Relaxed crystal structures

La2Ir3Ge5 (Ibam), relaxed in r2SCAN:
{"group": "Ibam", "cell": {"a": 10.264, "b": 12.06, "c": 6.123}, "sites": [["La", "8j", 0.2306, 0.3685, 0], ["Ir", "4a", 0, 0, 0.25], ["Ir", "8j", 0.111, 0.6403, 0], ["Ge", "4b", 0.5, 0, 0.25], ["Ge", "8g", 0, 0.2278, 0.25], ["Ge", "8j", 0.1561, 0.1019, 0]]}

Sc2Ir3Ge5 (Ibam), no spin, relaxed in r2SCAN:
{"group": "Ibam", "cell": {"a": 10.238, "b": 11.442, "c": 5.887}, "sites": [["Sc", "8j", 0.2154, 0.3612, 0], ["Ir", "4a", 0, 0, 0.25], ["Ir", "8j", 0.1141, 0.643, 0], ["Ge", "4b", 0.5, 0, 0.25], ["Ge", "8g", 0, 0.2221, 0.25], ["Ge", "8j", 0.1648, 0.0927, 0]]}
